Relaxed point defects in BiSbS3 (Pnma)

Each is one defect in a periodic cell, named by the atoms that it adds and removes. Nearby atoms may have rearranged, and its site needn't be the most stable one. Unless it was free, the lattice is the bulk crystal's, which may come from another functional.

One interstitial Sb atom (Bi12S36Sb13, charge +2, atomic moments summing to 0.6 μB), relaxed in r2SCAN+rVV10:
61
Lattice="0 0 11.1331 11.3287 0 0 0 11.8002 0" pbc="T T T"
Sb 7.442 3.015 0.33
Sb 7.396 6.896 0.293
Sb 7.41 10.779 0.351
S 1.375 2.826 0.842
S 1.391 6.881 0.753
S 1.366 10.92 0.841
S 5.056 6.87 1.215
S 5.14 3.083 1.287
S 5.128 10.691 1.339
Sb 3.345 1.015 1.755
Bi 11.076 0.981 1.949
S 8.008 0.989 1.989
Bi 0.064 4.929 2.019
S 7.999 4.933 2.008
Bi 0.06 8.836 1.995
S 8 8.817 2.01
S 2.303 4.919 3.536
S 2.296 8.858 3.534
Bi 5.758 4.951 3.631
Bi 5.774 8.817 3.646
S 1.859 0.994 3.786
Bi 5.9 0.973 3.752
S 10.725 6.891 4.237
S 10.668 3.049 4.337
S 10.664 10.74 4.334
S 7.129 3.059 4.846
S 7.113 6.878 4.842
S 7.168 10.692 4.872
Sb 1.708 6.892 5.156
Sb 1.61 10.645 5.348
Sb 1.611 3.127 5.357
S 4.36 0.943 6.099
Sb 9.585 0.999 6.078
S 4.281 4.918 6.137
Sb 9.527 4.968 6.101
S 4.285 8.795 6.13
Sb 9.527 8.832 6.082
S 0.526 0.998 7.048
S 0.517 4.966 7.034
S 0.525 8.822 7.03
Bi 5.648 2.964 7.291
Bi 5.663 10.742 7.289
Bi 5.601 6.857 7.379
S 8.991 10.82 7.746
S 8.98 2.977 7.752
S 8.958 6.902 7.813
S 3.237 10.759 8.746
S 3.244 2.965 8.752
S 3.303 6.88 8.941
Bi 11.229 2.97 9.249
Bi 11.238 10.84 9.241
Bi 11.247 6.91 9.383
S 6.354 0.964 9.457
S 6.219 4.904 9.633
S 6.217 8.844 9.651
Sb 3.992 0.957 9.992
S 9.929 1.009 10.479
S 9.976 4.922 10.562
Sb 3.959 4.956 10.633
Sb 3.937 8.773 10.607
S 9.972 8.909 10.556

S in place of one Bi atom (Bi11S37Sb12, charge +1), relaxed in r2SCAN+rVV10:
60
Lattice="0 0 11.1331 11.3287 0 0 0 11.8002 0" pbc="T T T"
Sb 7.411 2.932 0.423
Sb 7.396 6.894 0.416
Sb 7.413 10.862 0.418
S 1.439 2.615 0.789
S 1.285 6.871 0.777
S 1.441 11.113 0.798
S 5.126 2.954 1.374
S 5.114 6.885 1.378
S 5.131 10.822 1.38
S 0.887 0.966 1.92
Bi 11.316 4.859 2.006
Bi 11.303 8.891 2.017
S 8.059 0.989 2.093
S 8.04 4.919 2.098
S 8.047 8.845 2.094
S 2.342 0.971 3.418
S 2.309 4.866 3.441
S 2.302 8.88 3.44
Bi 5.827 0.997 3.578
Bi 5.794 4.929 3.671
Bi 5.799 8.867 3.672
S 10.753 6.875 4.025
S 10.713 2.935 4.224
S 10.715 10.834 4.222
S 7.055 2.963 4.913
S 7.062 6.901 4.919
S 7.06 10.84 4.909
Sb 1.726 6.873 5.036
Sb 1.625 3.082 5.239
Sb 1.628 10.67 5.228
Sb 9.605 1.004 5.909
Sb 9.562 4.915 6.015
Sb 9.561 8.886 6.014
S 4.176 0.96 6.163
S 4.235 4.908 6.202
S 4.231 8.812 6.195
S 0.577 4.934 6.879
S 0.576 8.827 6.872
S 0.522 0.99 6.957
Bi 5.475 2.908 7.417
Bi 5.469 10.822 7.418
Bi 5.548 6.867 7.45
S 8.973 2.999 7.648
S 9.05 6.893 7.705
S 8.973 10.785 7.651
S 3.263 2.953 9.038
S 3.293 6.883 9.04
S 3.264 10.804 9.037
Bi 11.141 2.884 9.192
Bi 11.145 10.903 9.183
Bi 11.281 6.901 9.369
S 6.259 0.973 9.697
S 6.21 4.907 9.722
S 6.211 8.851 9.727
S 9.886 0.991 10.445
S 9.989 4.906 10.514
S 9.996 8.903 10.514
Sb 3.977 0.972 10.67
Sb 3.947 4.915 10.694
Sb 3.948 8.826 10.696

S in place of one Sb atom (Bi12S37Sb11, charge +1), relaxed in r2SCAN+rVV10:
60
Lattice="0 0 11.1331 11.3287 0 0 0 11.8002 0" pbc="T T T"
Sb 7.396 6.904 0.355
S 1.41 2.931 0.642
Sb 7.375 3.022 0.554
S 1.396 10.798 0.645
Sb 7.345 10.785 0.581
S 1.409 6.869 0.661
S 5.035 6.878 1.295
S 5.07 2.995 1.432
S 5.061 10.778 1.475
Bi 0.122 0.973 1.894
Bi 0.107 4.89 1.869
Bi 0.089 8.856 1.862
S 7.97 4.985 2.133
S 7.972 8.797 2.14
S 8.002 0.989 2.178
S 2.341 0.979 3.464
S 2.327 4.919 3.477
S 2.319 8.84 3.471
Bi 5.678 0.982 3.586
Bi 5.709 4.941 3.72
Bi 5.702 8.852 3.695
S 10.749 2.95 4.181
S 10.746 6.886 4.22
S 10.746 10.823 4.181
S 7.061 2.986 4.834
S 7.039 10.82 4.841
S 7.014 6.897 4.955
Sb 1.699 2.944 5.13
Sb 1.706 6.88 5.145
Sb 1.701 10.809 5.122
Sb 9.618 0.993 5.985
Sb 9.606 4.955 6.002
Sb 9.603 8.839 6.009
S 4.359 0.965 6.172
S 4.24 4.842 6.321
S 4.232 8.875 6.319
S 0.549 0.984 6.963
S 0.561 4.91 6.967
S 0.56 8.859 6.968
Bi 5.746 2.931 7.288
Bi 5.714 10.798 7.308
Bi 5.523 6.871 7.527
S 8.964 2.954 7.664
S 8.986 6.891 7.686
S 8.958 10.833 7.665
S 3.439 2.668 9.018
S 3.411 11.136 9.026
S 3.315 6.86 9.097
Bi 11.239 6.895 9.238
Bi 11.176 2.949 9.277
Bi 11.171 10.848 9.283
S 6.168 0.981 9.709
S 6.254 4.889 9.766
S 6.231 8.854 9.76
S 4.138 0.971 10.087
S 9.858 1.009 10.489
S 9.899 4.949 10.483
S 9.892 8.853 10.48
Sb 4.016 4.828 10.804
Sb 3.995 8.752 10.802

Bi in place of one S atom (Bi13S35Sb12, charge -1), loosely relaxed in r2SCAN+rVV10:
60
Lattice="0 0 11.1331 11.3287 0 0 0 11.8002 0" pbc="T T T"
Sb 7.425 2.981 0.424
Sb 7.425 10.808 0.425
Sb 7.384 6.896 0.452
S 1.333 2.961 0.625
S 1.336 10.751 0.628
S 1.357 6.858 0.656
S 5.14 2.936 1.399
S 5.086 6.887 1.389
S 5.135 10.843 1.389
Bi 11.319 0.969 1.87
Bi 0.04 4.914 1.865
Bi 0.045 8.824 1.866
S 8.109 0.982 2.071
S 8 4.927 2.128
S 7.994 8.852 2.126
Bi 2.678 0.966 3.157
S 2.309 4.965 3.457
S 2.314 8.776 3.463
Bi 5.903 1.007 3.702
Bi 5.728 4.932 3.685
Bi 5.723 8.875 3.684
S 10.789 2.959 4.209
S 10.711 6.882 4.207
S 10.793 10.798 4.214
S 7.095 3.057 4.93
S 7.022 6.912 4.894
S 7.096 10.752 4.933
Sb 1.792 2.985 5.098
Sb 1.666 6.859 5.142
Sb 1.798 10.738 5.101
Sb 9.676 0.999 6.015
Sb 9.568 4.92 6.044
Sb 9.574 8.878 6.033
S 4.374 0.96 6.237
S 4.27 4.887 6.239
S 4.26 8.84 6.246
S 0.601 0.981 6.995
S 0.475 5.005 7.064
S 0.48 8.769 7.056
Bi 5.566 6.864 7.446
Bi 5.614 2.947 7.47
Bi 5.618 10.782 7.459
S 8.967 2.934 7.676
S 8.859 6.895 7.701
S 8.975 10.849 7.674
S 3.335 2.948 9.015
S 3.3 6.877 9.03
S 3.338 10.818 9.021
Bi 11.235 2.973 9.226
Bi 11.135 6.896 9.204
Bi 11.235 10.814 9.218
S 6.264 0.987 9.742
S 6.233 4.924 9.755
S 6.233 8.833 9.759
S 9.925 1 10.393
S 9.864 4.904 10.488
S 9.862 8.904 10.489
Sb 3.976 0.967 10.676
Sb 3.939 4.901 10.688
Sb 3.94 8.836 10.692

Sb in place of one S atom (Bi12S35Sb13, charge -1), loosely relaxed in r2SCAN+rVV10:
60
Lattice="0 0 11.1331 11.3287 0 0 0 11.8002 0" pbc="T T T"
Sb 7.428 2.968 0.434
Sb 7.428 10.82 0.433
Sb 7.381 6.897 0.451
S 1.348 2.966 0.615
S 1.352 10.747 0.62
S 1.359 6.857 0.656
S 5.14 2.938 1.396
S 5.086 6.887 1.387
S 5.139 10.84 1.39
Bi 0.055 0.966 1.882
Bi 0.045 4.91 1.864
Bi 0.049 8.826 1.865
S 8.096 0.982 2.08
S 8.002 4.926 2.128
S 8 8.851 2.126
Sb 2.622 0.973 3.253
S 2.312 4.951 3.456
S 2.319 8.791 3.459
Bi 5.842 1.003 3.672
Bi 5.734 4.934 3.688
Bi 5.734 8.872 3.687
S 10.787 2.956 4.209
S 10.719 6.883 4.194
S 10.794 10.802 4.21
S 7.077 3.036 4.918
S 7.031 6.909 4.899
S 7.08 10.771 4.923
Sb 1.784 2.978 5.109
Sb 1.669 6.861 5.138
Sb 1.794 10.75 5.104
Sb 9.666 0.998 6.01
Sb 9.571 4.922 6.036
Sb 9.579 8.878 6.027
S 4.354 0.961 6.242
S 4.27 4.892 6.242
S 4.265 8.837 6.247
S 0.593 0.982 6.989
S 0.483 5.002 7.047
S 0.49 8.772 7.04
Bi 5.607 2.946 7.467
Bi 5.571 6.864 7.453
Bi 5.612 10.786 7.458
S 8.966 2.941 7.669
S 8.873 6.896 7.696
S 8.975 10.841 7.67
S 3.335 2.946 9.02
S 3.299 6.879 9.026
S 3.337 10.819 9.024
Bi 11.231 2.97 9.229
Bi 11.145 6.895 9.202
Bi 11.234 10.815 9.222
S 6.259 0.987 9.75
S 6.233 4.922 9.752
S 6.234 8.835 9.752
S 9.929 0.999 10.395
S 9.869 4.909 10.483
S 9.871 8.898 10.485
Sb 3.973 0.965 10.696
Sb 3.938 4.902 10.684
Sb 3.941 8.835 10.686
